Relaxed point defects in NiCo3Si8 (P4/mmm)

Each is one defect in a periodic cell, named by the atoms that it adds and removes. Nearby atoms may have rearranged, and its site needn't be the most stable one. Unless it was free, the lattice is the bulk crystal's, which may come from another functional.

One Co vacancy (Co23Ni8Si64, net moment 3.8 μB), relaxed in r2SCAN:
95
Lattice="-10.8925 0 0 5.4463 5.4463 10.1084 0 21.785 20.2169" pbc="T T T"
Si -4.059 1.335 1.342
Si -6.925 1.444 1.365
Si -1.356 1.398 1.355
Co -2.73 5.409 5.05
Co -2.723 2.723 5.054
Co -0.037 2.73 5.059
Ni -5.446 5.446 5.054
Ni 0 5.446 5.054
Si -6.812 4.073 6.415
Si -4.084 4.083 6.432
Si -1.366 4.09 6.426
Si 1.374 4.08 6.415
Si -9.529 6.809 6.432
Si -6.802 6.813 6.426
Si -4.084 6.815 6.407
Si -1.369 6.808 6.407
Si -4.002 6.925 8.744
Si -1.479 6.891 8.744
Si -1.444 9.413 8.744
Si -6.803 6.844 8.754
Si 1.388 6.781 8.767
Co -2.76 5.495 10.109
Ni -0.106 5.506 10.109
Ni -5.386 5.553 10.109
Co -0.048 8.132 10.109
Co -5.398 8.206 10.109
Co 2.723 8.169 10.109
Ni -5.339 10.832 10.109
Co -2.686 10.844 10.109
Ni -0.06 10.786 10.109
Si -4.002 6.925 11.474
Si -3.967 9.448 11.474
Si -1.444 9.413 11.474
Si 1.357 9.494 11.463
Si -6.834 9.557 11.451
Si -6.824 12.194 11.465
Si -4.048 12.249 11.463
Si -9.59 12.27 11.465
Si -1.335 12.28 11.451
Si -4.077 9.531 13.81
Si -1.361 9.523 13.81
Si 1.357 9.526 13.791
Si 4.083 9.53 13.786
Si -4.079 12.249 13.791
Si -6.819 12.258 13.802
Si -1.362 12.256 13.786
Si 1.366 12.266 13.802
Co -2.716 10.93 15.167
Co -8.169 13.616 15.158
Co -5.409 13.608 15.158
Co -2.723 13.616 15.163
Co -0.037 13.623 15.158
Ni -5.446 16.339 15.163
Co -2.73 16.302 15.167
Ni 0 16.339 15.163
Si -6.808 14.97 16.516
Si -4.09 14.972 16.534
Si -1.363 14.976 16.54
Si 1.369 14.977 16.516
Si -9.526 17.695 16.534
Si -6.808 17.702 16.54
Si -4.08 17.712 16.523
Si -1.373 17.705 16.523
Si -4.089 14.941 18.863
Si 1.479 14.894 18.852
Si -1.387 15.004 18.875
Si -1.378 17.641 18.86
Si -6.781 17.726 18.875
Si -4.144 17.717 18.86
Si 1.398 17.695 18.863
Co -2.828 16.385 20.217
Co -0.046 18.957 20.217
Co -2.723 19.062 20.217
Co 2.723 19.062 20.217
Co -5.399 19.167 20.217
Co -2.618 21.738 20.217
Si -6.844 20.428 21.572
Si -1.302 20.407 21.574
Si 1.335 20.397 21.559
Si -4.068 20.483 21.574
Si -4.073 20.419 23.911
Si -1.366 20.412 23.911
Si 1.363 20.422 23.894
Si 4.08 20.429 23.9
Si -6.815 23.147 23.918
Si -4.083 23.147 23.894
Si -1.356 23.152 23.9
Si 1.362 23.154 23.918
Co -2.716 21.822 25.267
Co -5.409 24.501 25.276
Co 2.723 24.508 25.276
Si -4.111 25.844 28.983
Si -1.398 25.875 28.971
Si 1.378 25.929 28.969
Si 4.145 25.853 28.969

One Ni vacancy (Co24Ni7Si64, net moment 5.9 μB), relaxed in r2SCAN:
95
Lattice="-10.8925 0 0 5.4463 5.4463 10.1084 0 21.785 20.2169" pbc="T T T"
Co -8.211 0 0
Ni -5.446 0 0
Co -2.682 0 0
Si -9.624 1.269 1.359
Si -1.269 1.269 1.359
Si -6.82 1.37 1.356
Si -4.072 1.37 1.356
Co -5.446 2.723 5.046
Co -2.723 2.723 5.054
Co 2.723 2.723 5.054
Ni -5.446 5.446 5.058
Ni 0 5.446 5.054
Si -6.819 4.073 6.417
Si -4.073 4.073 6.417
Si -1.37 4.082 6.421
Si 1.37 4.082 6.421
Si -9.523 6.811 6.421
Si -6.819 6.819 6.417
Si -4.073 6.819 6.417
Si -1.37 6.811 6.421
Si -6.715 6.715 8.749
Si -4.177 6.715 8.749
Si -1.374 6.816 8.753
Si 1.374 6.816 8.753
Co -5.446 8.128 10.108
Co -2.803 8.09 10.108
Co 2.803 8.09 10.108
Co 0 8.175 10.108
Co -8.175 10.893 10.108
Ni -5.446 10.893 10.108
Co -2.717 10.893 10.108
Ni 0 10.893 10.108
Si -6.816 9.518 11.464
Si -4.077 9.518 11.464
Si -1.389 9.503 11.454
Si 1.389 9.503 11.454
Si -9.503 12.282 11.454
Si -6.816 12.267 11.464
Si -4.077 12.267 11.464
Si -1.389 12.282 11.454
Si -4.082 9.523 13.796
Si -1.365 9.528 13.789
Si 1.365 9.528 13.789
Si 4.082 9.523 13.796
Si -6.811 12.262 13.796
Si -4.082 12.262 13.796
Si -1.365 12.257 13.789
Si 1.365 12.257 13.789
Co -2.723 10.893 15.154
Co 2.723 10.893 15.154
Co -5.446 13.616 15.171
Co -2.723 13.616 15.163
Co 0 13.615 15.154
Co 2.723 13.616 15.163
Co -8.169 16.339 15.171
Co -2.723 16.339 15.171
Ni 0 16.339 15.163
Si -6.811 14.974 16.536
Si -4.081 14.974 16.536
Si -1.364 14.969 16.53
Si 1.364 14.969 16.53
Si -9.528 17.708 16.53
Si -6.811 17.704 16.536
Si -4.081 17.704 16.536
Si -1.364 17.708 16.53
Si -4.057 14.95 18.871
Si 4.057 14.95 18.871
Si -1.37 14.965 18.861
Si 1.37 14.965 18.861
Si -6.835 17.728 18.871
Si -4.057 17.728 18.871
Si -1.37 17.713 18.861
Si 1.37 17.713 18.861
Co -5.446 19.056 20.217
Co -2.644 19.141 20.217
Co 0 19.103 20.217
Co 2.644 19.141 20.217
Si -6.82 20.415 21.573
Si -4.072 20.415 21.573
Si -1.269 20.516 21.576
Si 1.269 20.516 21.576
Si -4.077 20.421 23.904
Si -1.373 20.412 23.909
Si 1.373 20.412 23.909
Si 4.077 20.421 23.904
Si -6.816 23.149 23.904
Si -4.077 23.149 23.904
Si -1.373 23.158 23.909
Si 1.373 23.158 23.909
Ni 0 21.785 25.267
Co 0 24.508 25.28
Si -1.374 25.862 28.969
Si 1.374 25.862 28.969
Si -4.177 25.962 28.966
Si 4.177 25.962 28.966

One Si vacancy (Co24Ni8Si63, net moment 9.5 μB), relaxed in r2SCAN:
95
Lattice="-10.8925 0 0 5.4463 5.4463 10.1084 0 21.785 20.2169" pbc="T T T"
Si -1.03 1.217 1.347
Ni -9.563 1.33 1.303
Si -7.117 1.336 1.349
Si -4.097 1.323 1.356
Co -2.718 2.742 5.043
Co -8.182 5.439 5.05
Ni -5.446 5.446 5.071
Co -2.744 5.441 5.063
Si -6.831 4.062 6.423
Si -4.091 4.057 6.424
Si -1.361 4.075 6.41
Si 1.363 4.075 6.425
Si -9.534 6.808 6.421
Si -6.836 6.802 6.424
Si -1.368 6.799 6.43
Si -4.092 6.8 6.519
Si -6.758 6.723 8.748
Si -1.418 6.8 8.757
Si 1.336 6.756 8.757
Si -4.135 6.758 8.934
Co -5.629 8.207 9.986
Co -2.585 8.308 10.01
Co 0.02 8.142 10.113
Co 2.672 8.107 10.098
Ni -5.439 10.793 10.151
Si -4.111 9.222 11.457
Si -6.871 9.479 11.459
Si -1.352 9.541 11.461
Si 1.365 9.499 11.467
Si -6.785 12.248 11.469
Si -4.123 12.242 11.464
Si -9.496 12.289 11.471
Si -1.394 12.258 11.467
Si -4.091 9.512 13.776
Si -1.377 9.516 13.793
Si 1.347 9.526 13.794
Si 4.084 9.518 13.786
Si -1.367 12.24 13.794
Si 1.351 12.244 13.798
Si -6.826 12.254 13.796
Si -4.088 12.256 13.787
Ni -5.448 10.89 15.154
Co -5.462 13.59 15.162
Co -2.704 13.621 15.152
Co -0.006 13.595 15.171
Co 2.676 13.569 15.182
Co -8.195 16.323 15.162
Co -2.734 16.331 15.172
Si -6.812 14.973 16.503
Si -4.1 14.962 16.518
Si -1.372 14.978 16.518
Si 1.352 14.971 16.539
Si -9.531 17.698 16.53
Si -6.823 17.685 16.518
Si -4.09 17.695 16.519
Si -1.372 17.702 16.533
Si -1.44 14.984 18.834
Si 4.126 15.019 18.827
Si -4.049 17.736 18.847
Si -4.085 14.949 18.854
Si 1.354 14.921 18.866
Si -6.836 17.7 18.854
Si -1.333 17.698 18.871
Si 1.31 17.675 18.865
Co -8.132 21.602 20.095
Ni -5.413 16.372 20.217
Co -2.735 16.37 20.214
Co 2.696 16.359 20.221
Co 2.661 19.011 20.206
Co -5.415 19.05 20.214
Co -2.661 19.124 20.211
Co -0.007 19.137 20.237
Co -2.648 21.778 20.237
Ni -5.546 21.793 20.26
Si -6.86 20.361 21.567
Si -4.091 20.447 21.577
Si -1.288 20.497 21.589
Si 1.217 20.755 21.563
Si 1.356 23.142 23.753
Si -4.085 20.406 23.905
Si -1.377 20.408 23.92
Si 1.357 20.404 23.885
Si 4.071 20.423 23.894
Si -6.827 23.141 23.884
Si -4.083 23.144 23.896
Si -1.381 23.142 23.885
Ni -5.449 21.784 25.262
Ni 0.015 21.801 25.261
Co -5.453 24.496 25.267
Co -0.008 24.497 25.281
Co 2.701 24.486 25.266
Si -1.355 25.792 28.942
Si -4.17 25.92 28.965
Si 1.359 25.899 28.979
Si 4.206 25.991 28.975
